Relaxed surfaces of AlGaAs2Zn2S2 (Pm)

Miller indices refer to the conventional cell with roughly a = 7.8 Å, b = 3.9 Å, c = 5.5 Å, beta = 90.1°. A slab's termination, or an adsorbate's site, needn't be the most stable one. Unless it was free, the lattice is the bulk crystal's, which may come from another functional.

A (100) slab (2 Al, 4 As, 2 Ga, 4 S and 4 Zn atoms), relaxed in r2SCAN with the first 8 atoms held:
16
Lattice="3.9294 0 0 0 5.5254 0 0 0 27.6803" pbc="T T F"
As 1.965 1.403 10.965
Al 0 5.519 10.953
Zn 1.965 2.9 12.863
S 0 4.275 12.901
Zn 0 0.162 14.822
S 1.965 1.515 14.78
As 0 4.197 16.725
Ga 1.965 2.79 16.771
S 1.965 1.564 6.914
Zn 0 0.466 7.408
Ga 1.965 2.757 8.917
As 0 4.158 8.927
As 1.965 1.388 18.768
Al 0 5.513 18.799
Zn 1.965 3.228 20.264
S 0 4.341 20.763

A (010) slab (6 Al, 12 As, 6 Ga, 12 S and 12 Zn atoms), relaxed in r2SCAN:
48
Lattice="7.8098 0 0 -0.0217 11.0509 0 0 0 25.7282" pbc="T T F"
As 0.98 9.8 6.637
S 4.828 9.525 6.995
Ga 6.867 8.699 7.396
Zn 2.812 8.579 7.491
As 6.817 1.549 8.581
Al 0.952 0.097 8.75
Zn 4.957 0.042 8.806
S 2.938 1.214 8.883
As 6.77 6.776 8.865
S 2.931 6.702 8.961
Al 0.994 5.678 9.426
Zn 4.859 5.527 9.499
Ga 6.82 2.518 10.735
Zn 2.927 2.441 10.796
S 4.842 9.491 10.834
As 0.975 9.642 10.768
As 1.014 3.942 10.99
S 4.828 3.87 11.011
Zn 2.897 8.212 11.046
Ga 6.819 8.24 10.963
As 6.789 1.258 12.835
Zn 4.877 10.799 12.781
Al 0.987 10.961 12.8
S 2.956 1.164 12.858
Zn 4.887 5.274 12.947
Al 0.998 5.435 12.928
S 2.945 6.69 12.87
As 6.778 6.784 12.893
Zn 2.908 2.686 14.682
S 4.817 9.396 14.717
As 1.003 9.467 14.738
Ga 6.83 2.715 14.765
S 4.853 3.965 14.894
Zn 2.916 7.966 14.933
As 0.986 4.116 14.96
Ga 6.809 8.043 14.993
Zn 4.87 0.002 16.23
Al 1.005 0.153 16.302
S 2.942 1.177 16.768
S 2.927 6.74 16.845
As 6.781 1.25 16.863
Zn 4.946 5.568 16.922
Al 0.941 5.622 16.978
As 6.806 7.074 17.148
Zn 2.823 3.054 18.237
Ga 6.878 3.174 18.332
S 4.839 3.999 18.733
As 0.991 4.274 19.092
